Relaxed surfaces of Pd7In (I4/mmm)

Miller indices refer to the conventional cell with roughly a = 4.0 Å, c = 16.0 Å. A slab's termination, or an adsorbate's site, needn't be the most stable one. Unless it was free, the lattice is the bulk crystal's, which may come from another functional.

A (114) slab (5 In and 35 Pd atoms), relaxed in r2SCAN:
40
Lattice="5.5774 0 0 2.7887 9.6963 0 0 0 23.4879" pbc="T T F"
In 2.789 4.895 7.088
Pd 5.577 0.015 7.245
Pd 1.397 2.43 7.168
Pd 4.179 2.43 7.168
Pd 5.578 4.874 7.17
Pd 4.182 7.309 7.239
Pd 6.973 7.309 7.239
Pd 2.788 0.014 7.257
Pd 2.788 3.278 9.428
In 5.577 3.275 9.414
Pd 1.394 0.841 9.489
Pd 4.182 0.841 9.489
Pd 4.177 5.714 9.455
Pd 6.978 5.714 9.456
Pd 2.789 8.135 9.526
Pd 5.577 8.126 9.515
In 2.789 1.676 11.744
Pd 5.577 1.676 11.744
Pd 1.391 4.11 11.707
Pd 4.187 4.11 11.707
Pd 2.789 6.507 11.737
Pd 5.577 6.541 11.751
Pd 4.179 8.938 11.781
Pd 6.975 8.938 11.781
Pd 1.395 2.511 13.998
Pd 4.183 2.511 13.999
Pd 2.789 4.922 13.973
Pd 5.577 4.913 13.962
Pd 4.189 7.334 14.032
Pd 6.965 7.334 14.032
Pd 2.789 0.074 14.06
In 5.578 0.077 14.074
Pd 2.789 3.338 16.231
Pd 5.578 3.337 16.242
Pd 4.184 5.739 16.249
Pd 6.971 5.739 16.249
Pd 1.398 0.922 16.32
Pd 4.18 0.922 16.32
Pd 2.789 8.174 16.318
In 5.577 8.153 16.4

A (116) slab (12 In and 84 Pd atoms), relaxed in r2SCAN:
96
Lattice="5.5774 0 0 0 23.0566 0 0 0 25.852" pbc="T T F"
In 0 5.683 7.232
Pd 2.789 5.606 7.271
Pd 1.399 7.963 7.8
Pd 4.179 7.963 7.8
Pd 1.393 19.468 7.876
Pd 4.185 19.468 7.876
Pd 0 10.274 8.221
Pd 2.789 10.282 8.236
Pd 0 21.775 8.213
Pd 2.789 21.767 8.228
Pd 1.392 1.047 8.552
Pd 4.186 1.047 8.552
Pd 1.399 12.627 8.57
Pd 4.179 12.627 8.57
In 2.789 3.442 8.916
Pd 0 3.479 8.925
Pd 0 14.997 9.037
In 2.789 15.036 8.953
Pd 1.396 17.354 9.534
Pd 4.181 17.354 9.534
Pd 1.394 5.841 9.62
Pd 4.183 5.841 9.62
Pd 0 8.21 10.177
Pd 2.789 8.203 10.174
Pd 0 19.707 10.196
Pd 2.789 19.698 10.186
Pd 1.395 10.571 10.573
Pd 4.183 10.571 10.573
Pd 1.394 22.077 10.567
Pd 4.183 22.077 10.567
In 0 1.43 10.911
Pd 2.789 1.422 10.924
In 0 12.967 10.926
Pd 2.789 12.967 10.945
Pd 1.398 3.801 11.411
Pd 4.179 3.801 11.411
Pd 1.403 15.357 11.435
Pd 4.175 15.357 11.435
Pd 0 6.147 12.009
Pd 2.789 6.174 12.035
Pd 0 17.669 11.987
Pd 2.789 17.692 12.004
Pd 1.39 8.521 12.533
Pd 4.188 8.521 12.533
Pd 1.39 20.038 12.528
Pd 4.188 20.038 12.528
Pd 0 10.919 12.931
In 2.789 10.915 12.931
Pd 0 22.437 12.921
In 2.789 22.441 12.921
Pd 1.39 1.779 13.319
Pd 4.188 1.779 13.319
Pd 1.39 13.319 13.323
Pd 4.188 13.319 13.323
Pd 2.789 4.126 13.817
Pd 0 4.153 13.843
Pd 2.789 15.665 13.848
Pd 0 15.688 13.865
Pd 1.398 6.499 14.441
Pd 4.179 6.499 14.441
Pd 1.403 18 14.417
Pd 4.175 18 14.417
In 0 8.87 14.941
Pd 2.789 8.878 14.928
In 0 20.389 14.926
Pd 2.789 20.389 14.906
Pd 1.394 11.279 15.285
Pd 4.183 11.279 15.285
Pd 1.395 22.786 15.279
Pd 4.183 22.786 15.279
Pd 0 2.09 15.675
Pd 2.789 2.096 15.678
Pd 0 13.649 15.656
Pd 2.789 13.658 15.666
Pd 1.394 4.459 16.232
Pd 4.183 4.459 16.232
Pd 1.396 16.003 16.317
Pd 4.181 16.003 16.317
Pd 0 18.36 16.815
Pd 0 6.821 16.927
In 2.789 6.858 16.936
In 2.789 18.321 16.899
Pd 1.392 9.253 17.3
Pd 4.186 9.253 17.3
Pd 1.399 20.729 17.282
Pd 4.179 20.729 17.282
Pd 0 0.026 17.631
Pd 2.789 0.018 17.616
Pd 0 11.581 17.639
Pd 2.789 11.59 17.624
Pd 1.393 13.888 17.976
Pd 4.185 13.888 17.976
Pd 1.399 2.337 18.052
Pd 4.179 2.337 18.052
In 0 4.616 18.62
Pd 2.789 4.694 18.581

A (112) slab (8 In and 56 Pd atoms), relaxed in r2SCAN:
64
Lattice="5.5774 0 0 0 16.8152 0 0 0 24.8687" pbc="T T F"
Pd 0 3.58 7.35
Pd 2.789 3.61 7.36
Pd 1.394 1.315 7.897
Pd 4.184 1.315 7.897
Pd 1.39 9.784 7.987
Pd 4.187 9.784 7.987
In 0 7.466 8.394
In 0 15.821 8.38
Pd 2.789 7.474 8.505
Pd 2.789 15.839 8.488
Pd 1.387 5.177 9.093
Pd 4.19 5.177 9.093
Pd 1.393 13.54 9.117
Pd 4.185 13.54 9.117
Pd 0 11.285 9.806
Pd 2.789 11.284 9.806
Pd 0 2.816 9.867
Pd 2.789 2.813 9.869
Pd 1.389 0.458 10.466
Pd 4.188 0.458 10.466
Pd 1.393 8.923 10.501
Pd 4.185 8.923 10.501
Pd 0 6.564 11.092
In 2.789 6.555 11.101
Pd 0 14.943 11.095
In 2.789 14.931 11.097
Pd 1.392 4.23 11.789
Pd 4.185 4.23 11.789
Pd 1.391 12.618 11.797
Pd 4.186 12.618 11.797
Pd 0 1.873 12.409
Pd 2.789 1.904 12.417
Pd 0 10.287 12.451
Pd 2.789 10.318 12.46
Pd 1.396 7.96 13.08
Pd 4.181 7.96 13.08
Pd 1.398 16.388 13.072
Pd 4.18 16.388 13.072
In 0 5.635 13.768
Pd 2.789 5.627 13.777
In 0 14.074 13.772
Pd 2.789 14.062 13.774
Pd 1.396 3.267 14.368
Pd 4.181 3.267 14.368
Pd 1.399 11.732 14.403
Pd 4.178 11.732 14.403
Pd 0 9.377 14.999
Pd 2.789 9.374 15.001
Pd 0 0.906 15.063
Pd 2.789 0.906 15.062
Pd 1.402 7.013 15.776
Pd 4.176 7.013 15.776
Pd 1.396 15.466 15.751
Pd 4.181 15.466 15.751
Pd 0 4.717 16.364
Pd 0 13.166 16.381
In 2.789 4.725 16.474
In 2.789 13.184 16.489
Pd 1.398 2.407 16.882
Pd 4.179 2.407 16.882
Pd 1.395 10.875 16.971
Pd 4.182 10.875 16.971
Pd 0 8.58 17.508
Pd 2.789 8.61 17.519

A (001) slab (2 In and 14 Pd atoms), relaxed in r2SCAN with the first 8 atoms held:
16
Lattice="3.9438 0 0 0 3.9438 0 0 0 28.2002" pbc="T T F"
Pd 0 0 11.144
Pd 1.972 1.972 11.128
Pd 1.972 0 13.099
Pd 0 1.972 13.099
Pd 0 0 15.102
In 1.972 1.972 15.102
Pd 1.972 0 17.105
Pd 0 1.972 17.105
In 0 0 7.181
Pd 1.972 1.972 7.174
Pd 1.972 0 9.158
Pd 0 1.972 9.158
Pd 0 0 19.051
Pd 1.972 1.972 19.054
Pd 1.972 0 20.961
Pd 0 1.972 20.961
